Relaxed point defects in Cu2CdSnTe2S2 (C2)

Each is one defect in a periodic cell, named by the atoms that it adds and removes. Nearby atoms may have rearranged, and its site needn't be the most stable one. Unless it was free, the lattice is the bulk crystal's, which may come from another functional.

Te in place of one Cu atom (Cd6Cu11S12Sn6Te13, charge +3), loosely relaxed in r2SCAN:
48
Lattice="-3.8516 8.8463 -5.3339 3.8516 8.8463 5.3339 5.2548 0 -10.6106" pbc="T T T"
S 2.182 7.311 -13.875
Cu 2.783 8.783 -12.255
Te 1.043 10.478 -11.35
Te 2.948 7.452 -10.03
Te 3.094 13.252 -10.031
Cu 1.141 5.897 -9.001
Cu 1.228 11.738 -9.04
S 5.562 4.967 -8.59
S -0.539 7.369 -8.629
S 6.028 10.265 -8.466
Sn 3.809 3.231 -8.02
Sn 3.981 8.966 -7.976
Sn 3.986 14.887 -7.972
S 1.781 4.422 -7.383
S 1.915 10.257 -7.443
Cu 0.305 8.685 -7.01
Cu 6.667 5.893 -6.816
Cu 6.602 11.744 -6.823
Te -1.526 10.257 -5.999
Te 4.814 7.439 -5.812
Te 4.745 13.283 -5.842
Cd 2.702 17.623 -5.377
Cd 2.658 5.684 -5.327
Cd 2.656 11.485 -5.339
Te 0.438 13.291 -4.771
Te 0.462 7.339 -4.743
Te 6.977 10.327 -4.689
Cu -1.406 5.816 -3.738
Cu 5.15 8.794 -3.617
S 3.388 4.351 -3.242
S 3.459 10.289 -3.23
Te -1.607 12.091 -3.148
Sn 1.326 3.086 -2.652
Sn 1.514 8.887 -2.728
Sn 1.291 14.943 -2.621
S -0.798 4.309 -2.144
S 5.785 7.314 -2.015
S -0.517 9.986 -1.856
Cu 4.05 5.886 -1.71
Cu 4 11.737 -1.559
Te 2.256 7.38 -0.568
Te 2.178 13.294 -0.609
Cd -0.135 5.97 -0.384
Cd 0.084 17.526 0.001
Cd 0.08 11.582 0.093
Te 4.329 10.345 0.609
Cu 2.473 8.839 1.64
S 3.107 7.368 3.255

Te in place of one Cu atom (Cd6Cu11S12Sn6Te13, charge +1, atomic moments summing to 1.3 μB), loosely relaxed in r2SCAN:
48
Lattice="-3.8516 8.8463 -5.3339 3.8516 8.8463 5.3339 5.2548 0 -10.6106" pbc="T T T"
S 2.173 7.336 -13.9
Cu 2.722 8.714 -12.193
Te 0.955 10.383 -11.279
Te 3.136 13.284 -10.057
Te 2.969 7.392 -9.988
Cu 1.268 11.76 -9.08
Cu 1.138 5.838 -9.015
S -0.52 7.342 -8.579
S 5.545 4.911 -8.545
S 6.064 10.237 -8.444
Sn 3.809 3.196 -7.963
Sn 3.966 9 -7.968
Sn 3.972 14.91 -7.997
S 1.752 4.388 -7.379
S 1.912 10.294 -7.445
Cu 0.223 8.796 -6.993
Cu 6.671 11.765 -6.857
Cu 6.649 5.972 -6.82
Te -1.57 10.378 -5.97
Te 4.815 13.306 -5.906
Te 4.77 7.461 -5.812
Cd 2.623 5.705 -5.354
Cd 2.676 11.577 -5.354
Cd 2.658 17.516 -5.336
Te 0.526 13.313 -4.853
Te 0.452 7.398 -4.769
Te 7.005 10.36 -4.698
Cu -1.393 5.867 -3.766
Cu 5.148 8.861 -3.667
S 3.42 4.382 -3.293
S 3.438 10.318 -3.246
Te -1.751 11.922 -2.909
Sn 1.361 3.109 -2.701
Sn 1.502 8.906 -2.724
Sn 1.289 14.889 -2.708
S -0.748 4.347 -2.19
S 5.79 7.358 -2.091
Cu 4.119 5.866 -1.712
S -0.533 9.9 -1.74
Cu 3.961 11.723 -1.545
Te 2.279 7.341 -0.604
Te 2.158 13.31 -0.612
Cd -0.092 5.902 -0.318
Cd 0.11 17.555 -0.033
Cd 0.109 11.579 0.137
Te 4.314 10.318 0.598
Cu 2.478 8.78 1.601
S 3.134 7.354 3.246

Te in place of one Cu atom (Cd6Cu11S12Sn6Te13, charge +2, atomic moments summing to 0.7 μB), relaxed in r2SCAN:
48
Lattice="-3.8516 8.8463 -5.3339 3.8516 8.8463 5.3339 5.2548 0 -10.6106" pbc="T T T"
S 2.188 7.325 -13.879
Cu 2.792 8.763 -12.236
Te 1.04 10.467 -11.346
Cd 5.336 11.604 -10.481
Te 2.952 7.421 -10.029
Te 3.098 13.281 -9.999
Cu 1.235 11.738 -9.054
Cu 1.153 5.85 -9.026
S 5.551 4.981 -8.563
S -0.525 7.334 -8.639
S 6.033 10.248 -8.458
Sn 3.825 3.232 -8.019
Sn 3.975 8.965 -7.971
Sn 3.989 14.912 -7.963
S 1.895 10.237 -7.46
S 1.785 4.412 -7.384
Cu 0.241 8.703 -7.01
Cu 6.685 5.923 -6.794
Cu 6.607 11.739 -6.83
Te -1.55 10.295 -6.036
Te 4.744 13.271 -5.865
Te 4.804 7.453 -5.794
Cd 2.65 11.473 -5.37
Cd 2.714 17.607 -5.357
Cd 2.647 5.701 -5.336
Te 0.445 7.353 -4.752
Te 0.425 13.256 -4.77
Te 6.985 10.327 -4.69
Cu -1.406 5.821 -3.744
Cu 5.151 8.81 -3.607
S 3.395 4.362 -3.262
S 3.447 10.298 -3.244
Te -1.571 12.141 -3.034
Sn 1.33 3.089 -2.694
Sn 1.503 8.894 -2.729
Sn 1.292 14.934 -2.647
S -0.792 4.304 -2.163
S 5.782 7.318 -2.008
S -0.513 9.984 -1.815
Cu 4.042 5.88 -1.705
Cu 3.998 11.736 -1.576
Te 2.251 7.373 -0.574
Te 2.179 13.297 -0.615
Cd -0.125 5.931 -0.37
Cd 0.104 17.547 -0.009
Te 4.323 10.328 0.574
Cu 2.479 8.825 1.632
S 3.119 7.373 3.257

Te in place of one Cd atom (Cd5Cu12S12Sn6Te13, charge +2), loosely relaxed in r2SCAN:
48
Lattice="-3.8516 8.8463 -5.3339 3.8516 8.8463 5.3339 5.2548 0 -10.6106" pbc="T T T"
S 2.065 7.416 -13.839
Cu 2.819 8.812 -12.168
Te 0.983 10.281 -11.07
Te 3.217 7.323 -10.105
Te 3.094 13.318 -9.982
Cu 1.303 5.951 -9.045
Cu 1.215 11.833 -8.952
S -0.421 7.374 -8.524
S 6.013 10.297 -8.535
S 6.122 4.388 -8.159
Sn 3.983 9.002 -7.971
Sn 3.907 14.919 -7.915
Sn 4.001 3.072 -7.847
S 1.937 4.411 -7.402
S 1.897 10.276 -7.438
Cu 6.621 11.83 -6.957
Cu 0.153 8.897 -6.914
Cu 6.773 6.034 -6.733
Te 4.812 7.454 -5.857
Te -1.7 10.434 -5.911
Te 4.784 13.301 -5.857
Cd 2.63 5.748 -5.311
Cd 2.629 11.562 -5.31
Cd 2.63 17.44 -5.309
Te 0.447 7.451 -4.762
Te 0.469 13.3 -4.765
Te 6.96 10.44 -4.707
Cu -1.517 6.033 -3.883
Cu 5.11 8.9 -3.705
Cu -1.367 11.823 -3.66
S 3.325 4.41 -3.221
S 3.364 10.277 -3.181
Sn 1.26 3.072 -2.777
Sn 1.352 14.918 -2.711
Sn 1.278 9.001 -2.647
S -0.862 4.385 -2.462
S 5.684 7.377 -2.097
S -0.754 10.294 -2.082
Cu 4.05 11.832 -1.665
Cu 3.961 5.952 -1.582
Te 2.167 13.313 -0.634
Te 2.046 7.319 -0.511
Te 0.001 4.997 -0.005
Cd 0.001 11.632 -0.003
Cd 0 17.55 -0.004
Te 4.278 10.282 0.451
Cu 2.443 8.815 1.555
S 3.194 7.414 3.221

Te in place of one Cd atom (Cd5Cu12S12Sn6Te13, charge +1, atomic moments summing to 0.7 μB), loosely relaxed in r2SCAN:
48
Lattice="-3.8516 8.8463 -5.3339 3.8516 8.8463 5.3339 5.2548 0 -10.6106" pbc="T T T"
S 2.081 7.422 -13.84
Cu 2.836 8.816 -12.169
Te 0.975 10.277 -11.11
Te 3.235 7.345 -10.08
Te 3.092 13.32 -9.985
Cu 1.333 5.96 -9.042
Cu 1.21 11.813 -8.994
S -0.415 7.365 -8.525
S 5.989 10.288 -8.536
S 6.136 4.364 -8.164
Sn 3.942 9.01 -7.976
Sn 3.912 14.935 -7.922
Sn 3.991 3.093 -7.849
S 1.92 4.419 -7.397
S 1.889 10.308 -7.415
Cu 6.613 11.798 -6.953
Cu 0.16 8.889 -6.915
Cu 6.76 6.026 -6.743
Te 4.805 7.461 -5.864
Te -1.696 10.427 -5.93
Te 4.805 13.319 -5.862
Cd 2.631 5.75 -5.309
Cd 2.632 11.606 -5.309
Cd 2.63 17.439 -5.309
Te 0.454 7.456 -4.75
Te 0.456 13.317 -4.761
Te 6.957 10.431 -4.694
Cu -1.507 6.026 -3.873
Cu 5.104 8.892 -3.699
Cu -1.351 11.792 -3.671
S 3.342 4.417 -3.222
S 3.371 10.305 -3.203
Sn 1.272 3.09 -2.771
Sn 1.347 14.935 -2.698
Sn 1.316 9.008 -2.643
S -0.872 4.364 -2.458
S 5.674 7.363 -2.092
S -0.731 10.286 -2.082
Cu 3.923 5.962 -1.577
Cu 4.053 11.814 -1.631
Te 2.169 13.32 -0.635
Te 2.019 7.341 -0.533
Te 0.011 4.893 -0.01
Cd 0.002 11.63 -0.004
Cd 0.002 17.558 -0.004
Te 4.282 10.275 0.485
Cu 2.422 8.817 1.557
S 3.176 7.419 3.225

Cu in place of one S atom (Cd6Cu13S11Sn6Te12, charge +1), relaxed in r2SCAN:
48
Lattice="-3.8516 8.8463 -5.3339 3.8516 8.8463 5.3339 5.2548 0 -10.6106" pbc="T T T"
S 2.126 7.297 -13.866
Cu 2.704 8.792 -12.239
Te 0.938 10.446 -11.348
Cd 5.166 5.614 -10.505
Cd 5.174 17.531 -10.549
Te 3.063 13.259 -10.057
Te 3.039 7.405 -10.043
Cu 1.155 11.735 -9.084
Cu 1.222 5.85 -9.003
S -0.474 7.349 -8.586
Cu 6.537 4.517 -8.493
S 5.983 10.31 -8.513
Sn 4.196 3.383 -8.141
Sn 3.917 9.04 -7.985
Sn 3.903 14.897 -7.955
S 1.964 4.374 -7.441
S 1.838 10.302 -7.428
Cu 0.175 8.8 -6.942
Cu 6.596 11.737 -6.829
Cu 6.841 6.179 -6.55
Te 4.741 7.438 -5.87
Te -1.714 10.303 -5.937
Te 4.716 13.276 -5.866
Cd 2.594 5.656 -5.333
Cd 2.544 11.568 -5.29
Cd 2.664 17.562 -5.338
Te 0.435 7.378 -4.746
Te 0.354 13.361 -4.697
Te 6.913 10.392 -4.617
Cu -1.007 11.477 -3.796
Cu -1.412 5.836 -3.712
Cu 5.054 8.823 -3.656
S 3.346 4.383 -3.211
S 3.342 10.28 -3.194
Sn 1.265 3.138 -2.643
Sn 1.308 8.943 -2.647
Sn 1.331 14.958 -2.608
S -0.811 4.373 -2.053
S 5.699 7.347 -2.049
S -0.76 10.191 -2.02
Cu 3.984 5.904 -1.622
Cu 4.082 11.782 -1.644
Te 2.198 13.281 -0.593
Te 2.1 7.34 -0.541
Cd 0.026 11.605 0
Te 4.317 10.384 0.571
Cu 2.435 8.897 1.52
S 3.137 7.465 3.178

Cu in place of one S atom (Cd6Cu13S11Sn6Te12, charge -1), loosely relaxed in r2SCAN:
48
Lattice="-3.8516 8.8463 -5.3339 3.8516 8.8463 5.3339 5.2548 0 -10.6106" pbc="T T T"
Cd 1.435 8.666 -15.72
S 2.204 7.274 -13.773
Cu 2.737 8.786 -12.176
Te 0.782 10.26 -11.378
Te 2.941 13.108 -10.8
Cd 5.224 5.396 -10.19
Te 3.106 7.372 -10.016
Cu 1.138 11.748 -9.272
Cu 1.236 5.88 -9
S -0.457 7.38 -8.545
S 5.967 10.388 -8.524
Sn 4.082 3.255 -8.162
Sn 3.79 14.791 -8.194
Cu 6.394 4.348 -8.003
Sn 3.899 9.093 -8.019
S 1.856 10.427 -7.5
S 1.931 4.365 -7.442
Cu 0.243 8.88 -6.947
Cu 6.616 11.807 -6.815
Cu 6.953 6.49 -6.603
Te 4.733 7.487 -5.893
Te -1.668 10.35 -5.903
Te 4.721 13.333 -5.862
Cd 2.651 5.625 -5.353
Cd 2.557 17.404 -5.358
Cd 2.621 11.619 -5.303
Te 0.517 7.387 -4.777
Te 6.894 10.294 -4.682
Te 0.416 13.366 -4.661
Cu -1.335 5.86 -3.667
Cu -1.026 11.556 -3.738
Cu 5.023 8.823 -3.634
S 3.358 4.37 -3.22
S 3.317 10.284 -3.194
Sn 1.258 3.14 -2.631
Sn 1.322 8.888 -2.608
Sn 1.349 14.987 -2.581
S -0.763 4.42 -1.978
S 5.548 7.329 -2.026
S -0.724 10.153 -2.046
Cu 4.052 11.784 -1.653
Cu 3.894 5.863 -1.578
Te 2.224 13.309 -0.554
Te 2.012 7.269 -0.467
Cd 0.035 11.622 -0.054
Te 4.321 10.416 0.556
Cu 2.405 8.972 1.464
S 3.304 7.686 3.174

Cu in place of one S atom (Cd6Cu13S11Sn6Te12, charge -3), relaxed in r2SCAN:
48
Lattice="-3.8516 8.8463 -5.3339 3.8516 8.8463 5.3339 5.2548 0 -10.6106" pbc="T T T"
Cd 1.498 8.758 -15.805
S 2.159 7.29 -13.829
S 3.593 10.789 -12.679
Cu 2.471 8.832 -12.186
Te 0.549 10.174 -11.116
Te 3.014 13.286 -10.176
Te 3.319 7.282 -10.107
Cd 5.89 5.811 -9.351
Cu 1.35 5.888 -9.083
Cu 1.145 11.705 -9.133
S 5.943 10.261 -8.59
S -0.446 7.257 -8.535
Sn 4.022 3.214 -7.951
Sn 3.873 8.997 -8.017
Sn 3.895 14.871 -8.024
Cu 6.497 3.928 -7.719
S 1.798 4.37 -7.419
S 1.868 10.317 -7.423
Cu 6.72 11.719 -6.969
Cu 0.25 8.722 -6.915
Cu 6.81 6.159 -6.845
Te -1.605 10.341 -6.035
Te 4.742 7.39 -5.91
Te 4.867 13.283 -5.943
Cd 2.503 5.719 -5.373
Cd 2.771 11.511 -5.287
Cd 2.338 17.326 -5.211
Te 0.642 13.331 -4.82
Te 6.977 10.329 -4.717
Te 0.494 7.514 -4.598
Cu -0.872 11.593 -3.946
Cu -1.313 5.861 -3.655
Cu 5.178 8.747 -3.722
S 3.329 4.373 -3.297
S 3.536 10.229 -3.26
Sn 1.207 3.193 -2.67
Sn 1.327 14.882 -2.596
Sn 1.229 9.413 -2.476
S 5.67 7.278 -2.094
S -0.751 4.448 -1.969
Cu 3.948 5.854 -1.704
Cu 3.992 11.729 -1.613
Te 2.132 7.332 -0.677
Te 2.11 13.233 -0.516
Cd -0.063 11.461 -0.167
Te 4.158 10.361 0.6
Cu 2.37 8.733 1.52
S 3.267 7.538 3.283

Cu in place of one S atom (Cd6Cu13S11Sn6Te12, charge -2, atomic moments summing to 0.7 μB), loosely relaxed in r2SCAN:
48
Lattice="-3.8516 8.8463 -5.3339 3.8516 8.8463 5.3339 5.2548 0 -10.6106" pbc="T T T"
Cd 1.471 8.727 -15.84
S 2.137 7.286 -13.839
S 3.616 10.765 -12.673
Cu 2.469 8.823 -12.185
Te 0.574 10.196 -11.114
Te 3.036 13.277 -10.17
Te 3.284 7.309 -10.09
Cd 5.807 5.805 -9.371
Cu 1.344 5.871 -9.086
Cu 1.15 11.726 -9.112
S 5.957 10.268 -8.579
S -0.436 7.26 -8.546
Sn 4.027 3.176 -7.96
Sn 3.876 9.025 -8.018
Sn 3.891 14.863 -8.019
Cu 6.488 3.891 -7.739
S 1.863 4.377 -7.418
S 1.856 10.316 -7.425
Cu 6.714 11.737 -6.963
Cu 0.242 8.727 -6.921
Cu 6.788 6.154 -6.843
Te -1.623 10.326 -6.038
Te 4.755 7.418 -5.921
Te 4.83 13.271 -5.95
Cd 2.512 5.731 -5.339
Cd 2.747 11.511 -5.281
Cd 2.361 17.345 -5.206
Te 0.598 13.349 -4.823
Te 6.966 10.347 -4.709
Te 0.481 7.497 -4.609
Cu -0.834 11.558 -3.935
Cu -1.326 5.861 -3.653
Cu 5.177 8.755 -3.719
S 3.321 4.372 -3.281
S 3.545 10.246 -3.241
Sn 1.202 3.183 -2.658
Sn 1.345 14.871 -2.605
Sn 1.221 9.398 -2.501
S 5.684 7.29 -2.087
S -0.752 4.45 -1.969
Cu 3.956 5.866 -1.707
Cu 4.026 11.753 -1.612
Te 2.124 7.315 -0.655
Te 2.143 13.252 -0.527
Cd -0.03 11.466 -0.162
Te 4.187 10.368 0.619
Cu 2.378 8.752 1.515
S 3.25 7.5 3.243

Cu in place of one Te atom (Cd6Cu13S12Sn6Te11, charge +1), loosely relaxed in r2SCAN:
48
Lattice="-3.8516 8.8463 -5.3339 3.8516 8.8463 5.3339 5.2548 0 -10.6106" pbc="T T T"
S 2.023 7.302 -13.92
Cu 2.823 8.728 -12.354
Cu 1.311 10.338 -11.028
Cd -0.935 8.796 -10.693
Cd 5.126 5.702 -10.578
Te 2.917 7.562 -10.068
Te 3.014 13.243 -10.146
Cu 1.257 5.809 -8.963
Cu 1.246 11.883 -8.866
S -0.428 7.344 -8.584
S 5.915 4.356 -8.51
S 6.067 10.323 -8.536
Sn 3.979 9.08 -7.977
Sn 3.846 14.821 -7.959
Sn 4.073 2.855 -7.627
S 1.983 4.303 -7.376
S 1.854 10.295 -7.429
Cu 6.618 5.897 -6.99
Cu 0.157 8.811 -6.93
Cu 6.668 11.797 -6.891
Te 4.791 7.448 -5.911
Te -1.692 10.357 -5.937
Te 4.794 13.275 -5.865
Cd 2.6 5.749 -5.375
Cd 9.023 8.702 -5.327
Cd 2.611 11.591 -5.281
Te 0.422 7.422 -4.736
Te 0.444 13.306 -4.741
Te 6.958 10.426 -4.603
Cu -1.444 11.812 -3.761
Cu -1.449 5.919 -3.744
Cu 5.105 8.863 -3.681
S 3.349 4.451 -3.244
S 3.346 10.281 -3.197
Sn 1.296 3.143 -2.653
Sn 1.321 14.942 -2.686
Sn 1.265 9.017 -2.649
S -0.769 4.432 -2.127
S -0.856 10.319 -2.108
S 5.76 7.399 -2.028
Cu 4.033 5.916 -1.578
Cu 4.045 11.775 -1.597
Te 2.103 7.377 -0.578
Te 2.18 13.317 -0.602
Cd 0.024 11.613 -0.024
Te 4.441 10.326 0.56
Cu 2.5 8.83 1.552
S 3.091 7.344 3.205

Cu in place of one Te atom (Cd6Cu13S12Sn6Te11, charge -1), loosely relaxed in r2SCAN:
48
Lattice="-3.8516 8.8463 -5.3339 3.8516 8.8463 5.3339 5.2548 0 -10.6106" pbc="T T T"
S 2.088 7.244 -13.941
S 3.669 10.547 -12.471
Cu 2.666 8.596 -12.279
Cu 1.88 11.023 -11.24
Te 3.122 13.241 -10.196
Te 2.936 7.478 -10.046
Cu 1.247 5.831 -8.993
Cu 1.334 11.969 -8.858
S 5.795 4.517 -8.624
S 6.089 10.3 -8.556
S -0.443 7.324 -8.497
Sn 3.983 9.081 -8.002
Sn 3.913 14.783 -7.984
Sn 4.019 2.978 -7.592
S 1.946 4.409 -7.384
S 1.882 10.33 -7.432
Cu 6.618 5.924 -7.048
Cu 6.738 11.776 -6.914
Cu 0.232 8.802 -6.839
Te 4.828 7.428 -5.93
Te -1.614 10.365 -5.893
Te 4.84 13.267 -5.872
Cd 2.551 5.829 -5.354
Cd 2.674 11.557 -5.228
Cd 2.484 17.27 -5.229
Te 0.436 13.216 -4.716
Te 0.506 7.559 -4.573
Te 7.115 10.464 -4.643
Cu -1.336 5.915 -3.785
Cu 5.334 8.806 -3.769
Cu -1.637 11.841 -3.738
S 3.383 4.455 -3.269
S 3.667 10.25 -3.297
Sn 1.353 3.148 -2.631
Sn 1.309 14.857 -2.648
Sn 1.334 9.511 -2.523
S -0.721 4.431 -2.155
S 5.77 7.331 -2.103
Cu 4.115 11.746 -1.663
Cu 4.039 5.883 -1.577
Te 2.172 7.443 -0.689
Te 2.232 13.255 -0.59
Cd -0.05 5.851 -0.085
Cd 0.11 11.46 -0.146
Cd 0.016 17.528 -0.036
Te 4.401 10.365 0.562
Cu 2.506 8.77 1.518
S 3.138 7.346 3.22

Cu in place of one Te atom (Cd6Cu13S12Sn6Te11, charge -3), relaxed in r2SCAN:
48
Lattice="-3.8516 8.8463 -5.3339 3.8516 8.8463 5.3339 5.2548 0 -10.6106" pbc="T T T"
S 1.991 7.219 -13.873
S 3.481 10.488 -12.492
Cu 2.254 8.607 -12.106
Cu 1.633 10.873 -11.225
Cd -0.233 9.244 -10.599
Te 2.997 13.108 -10.2
Te 3.03 7.366 -10.019
Cu 1.164 5.885 -8.987
Cu 1.149 11.715 -8.903
S 5.939 4.638 -8.747
S -0.475 7.409 -8.567
S 6.103 10.278 -8.612
Sn 4.01 9.039 -7.997
Sn 3.757 14.771 -8.016
Sn 4.089 3.194 -7.682
S 1.849 4.451 -7.399
S 1.919 10.271 -7.337
Cu 6.666 5.904 -7.009
Cu 6.681 11.713 -6.897
Cu 0.218 8.754 -6.838
Te 4.851 7.407 -5.894
Te -1.623 10.375 -5.917
Te 4.819 13.295 -5.914
Cd 2.533 5.816 -5.356
Cd 2.716 11.561 -5.194
Te 0.464 13.204 -4.705
Te 7.096 10.449 -4.63
Te 0.471 7.531 -4.535
Cu -1.428 5.898 -3.775
Cu 5.321 8.755 -3.691
Cu -1.626 11.816 -3.734
S 3.358 4.423 -3.254
S 3.651 10.246 -3.25
Sn 1.306 3.098 -2.71
Sn 1.383 14.915 -2.702
Sn 1.306 9.521 -2.514
S -0.767 4.376 -2.178
S 5.811 7.386 -1.96
Cu 4.097 5.893 -1.617
Cu 4.079 11.719 -1.551
Te 2.242 7.468 -0.725
Te 2.146 13.247 -0.596
Cd 0.026 5.866 -0.222
Cd 0.015 11.394 -0.246
Cd 0.019 17.522 0.01
Te 4.572 10.226 0.547
Cu 2.577 8.773 1.501
S 3.176 7.345 3.238

Cu in place of one Te atom (Cd6Cu13S12Sn6Te11, charge -2, atomic moments summing to 0.7 μB), relaxed in r2SCAN:
48
Lattice="-3.8516 8.8463 -5.3339 3.8516 8.8463 5.3339 5.2548 0 -10.6106" pbc="T T T"
S 1.991 7.214 -13.901
S 3.478 10.521 -12.491
Cu 2.382 8.569 -12.152
Cu 1.619 10.812 -11.233
Cd -0.366 9.244 -10.607
Te 3.034 13.123 -10.19
Te 2.987 7.381 -10.007
Cu 1.176 5.837 -8.957
Cu 1.179 11.763 -8.911
S 5.873 4.592 -8.674
S -0.436 7.409 -8.574
S 6.105 10.289 -8.619
Sn 4.017 9.054 -8.008
Sn 3.767 14.775 -8.003
Sn 4.047 3.096 -7.708
S 1.907 4.418 -7.365
S 1.912 10.277 -7.376
Cu 6.666 5.9 -6.993
Cu 6.66 11.756 -6.93
Cu 0.223 8.76 -6.834
Te 4.852 7.42 -5.901
Te -1.627 10.378 -5.919
Te 4.803 13.283 -5.897
Cd 2.54 5.843 -5.331
Cd 2.689 11.547 -5.2
Te 7.079 10.446 -4.661
Te 0.45 13.205 -4.707
Te 0.468 7.549 -4.532
Cu -1.421 5.905 -3.779
Cu 5.321 8.757 -3.687
Cu -1.629 11.834 -3.744
S 3.373 4.442 -3.251
S 3.644 10.239 -3.259
Sn 1.311 3.123 -2.697
Sn 1.381 14.926 -2.716
Sn 1.32 9.501 -2.488
S -0.762 4.399 -2.169
S 5.83 7.409 -1.946
Cu 4.108 5.913 -1.604
Cu 4.099 11.713 -1.569
Te 2.218 7.436 -0.699
Te 2.183 13.271 -0.612
Cd 0.06 11.408 -0.271
Cd -0.005 5.85 -0.176
Cd 0.023 17.523 -0.013
Te 4.554 10.242 0.557
Cu 2.561 8.762 1.502
S 3.167 7.34 3.23

Cu in place of one Cd atom (Cd5Cu13S12Sn6Te12, charge -1), loosely relaxed in r2SCAN:
48
Lattice="-3.8516 8.8463 -5.3339 3.8516 8.8463 5.3339 5.2548 0 -10.6106" pbc="T T T"
S 2.161 7.342 -13.848
Cu 2.845 8.779 -12.179
Te 0.977 10.358 -11.244
Te 3.253 7.274 -10.089
Te 3.073 13.325 -10.062
Cu 1.306 5.906 -9.062
Cu 1.219 11.78 -9.047
S 5.966 4.501 -8.693
S -0.431 7.35 -8.575
S 6.013 10.313 -8.516
Sn 3.997 3.173 -8.005
Sn 3.945 8.989 -8.027
Sn 3.922 14.933 -7.965
S 1.897 4.4 -7.414
S 1.895 10.29 -7.428
Cu 6.634 5.867 -6.971
Cu 0.184 8.825 -6.934
Cu 6.691 11.807 -6.895
Te 4.797 7.42 -5.899
Te -1.672 10.36 -5.922
Te 4.786 13.302 -5.898
Cd 2.63 5.707 -5.309
Cd 2.63 11.58 -5.31
Cd 2.63 17.541 -5.31
Te 0.468 7.422 -4.716
Te 6.935 10.354 -4.697
Te 0.476 13.303 -4.716
Cu 5.075 8.823 -3.68
Cu -1.442 11.821 -3.724
Cu -1.362 5.857 -3.648
S 3.363 4.402 -3.204
S 3.363 10.288 -3.193
Sn 1.34 14.934 -2.657
Sn 1.265 3.171 -2.614
Sn 1.313 8.987 -2.59
S -0.754 10.314 -2.107
S 5.691 7.346 -2.043
S -0.708 4.493 -1.927
Cu 3.949 5.907 -1.55
Cu 4.036 11.78 -1.576
Te 2.184 13.324 -0.562
Te 2.003 7.281 -0.531
Cu 0.002 5.613 -0.009
Cd 0.002 11.617 -0.007
Cd 0.007 17.502 -0.004
Te 4.286 10.364 0.626
Cu 2.416 8.786 1.558
S 3.105 7.349 3.227

Cu in place of one Sn atom (Cd6Cu13S12Sn5Te12, charge -3), relaxed in r2SCAN:
48
Lattice="-3.8516 8.8463 -5.3339 3.8516 8.8463 5.3339 5.2548 0 -10.6106" pbc="T T T"
S 2.181 7.371 -13.868
Cu 2.698 8.896 -12.209
Te 0.866 10.523 -11.406
Cd -1.087 8.746 -10.676
Cd 5.222 11.597 -10.606
Cd 5.224 5.579 -10.443
Te 3.085 7.396 -10.064
Te 3.045 13.295 -10.031
Cu 1.172 11.695 -9.124
Cu 1.25 5.852 -8.99
S -0.478 7.343 -8.566
S 6.002 10.293 -8.508
S 5.942 4.33 -8.444
Cu 3.941 3.332 -7.958
Sn 3.942 8.984 -7.96
Sn 3.942 14.951 -7.96
S 1.941 4.329 -7.472
S 1.884 10.294 -7.412
Cu 6.632 5.852 -6.923
Cu 0.176 8.811 -6.924
Cu 6.7 11.69 -6.795
Te 4.798 7.398 -5.854
Te -1.676 10.344 -5.91
Te 4.839 13.298 -5.886
Cd 2.658 5.582 -5.476
Cd 2.663 11.596 -5.314
Cd 8.972 8.746 -5.243
Te 0.512 7.385 -4.73
Te 0.466 13.275 -4.722
Te 7.018 10.522 -4.513
Cu -1.392 5.872 -3.729
Cu 5.186 8.895 -3.708
Cu -1.48 11.766 -3.689
S 3.382 4.405 -3.23
S 3.408 10.289 -3.214
Sn 1.314 3.145 -2.653
Sn 1.315 9.046 -2.654
Sn 1.314 14.935 -2.653
S -0.755 4.403 -2.076
S -0.779 10.289 -2.093
S 5.703 7.37 -2.05
Cu 4.021 5.873 -1.573
Cu 4.107 11.764 -1.616
Te 2.115 7.384 -0.578
Te 2.163 13.277 -0.585
Te 4.304 10.341 0.603
Cu 2.452 8.806 1.615
S 3.104 7.34 3.261

Cu in place of one Sn atom (Cd6Cu13S12Sn5Te12, charge -2, atomic moments summing to 0.8 μB), loosely relaxed in r2SCAN:
48
Lattice="-3.8516 8.8463 -5.3339 3.8516 8.8463 5.3339 5.2548 0 -10.6106" pbc="T T T"
S 2.159 7.38 -13.873
Cu 2.715 8.884 -12.212
Te 0.89 10.513 -11.378
Cd -1.097 8.759 -10.662
Cd 5.229 11.6 -10.606
Cd 5.225 5.594 -10.481
Te 3.063 7.42 -10.044
Te 3.057 13.294 -10.019
Cu 1.184 11.706 -9.105
Cu 1.246 5.824 -8.989
S -0.462 7.338 -8.565
S 5.93 4.298 -8.466
S 6.006 10.295 -8.508
Cu 3.941 3.327 -7.958
Sn 3.942 9.011 -7.957
Sn 3.942 14.945 -7.957
S 1.953 4.298 -7.451
S 1.878 10.296 -7.41
Cu 6.634 5.827 -6.929
Cu 0.179 8.804 -6.917
Cu 6.697 11.703 -6.813
Te 4.816 7.424 -5.875
Te -1.676 10.341 -5.917
Te 4.827 13.294 -5.901
Cd 2.659 5.596 -5.437
Cd 8.982 8.76 -5.255
Cd 2.655 11.599 -5.312
Te 0.508 7.372 -4.732
Te 0.468 13.293 -4.726
Te 6.993 10.512 -4.538
Cu -1.404 5.889 -3.719
Cu 5.167 8.883 -3.705
Cu -1.441 11.78 -3.695
S 3.378 4.4 -3.222
S 3.391 10.287 -3.209
Sn 1.315 3.131 -2.651
Sn 1.315 9.015 -2.652
Sn 1.315 14.935 -2.654
S -0.75 4.399 -2.085
S -0.763 10.287 -2.098
S 5.723 7.38 -2.044
Cu 4.032 5.89 -1.587
Cu 4.069 11.78 -1.611
Te 2.119 7.372 -0.577
Te 2.16 13.293 -0.581
Te 4.303 10.339 0.609
Cu 2.448 8.801 1.61
S 3.09 7.337 3.259
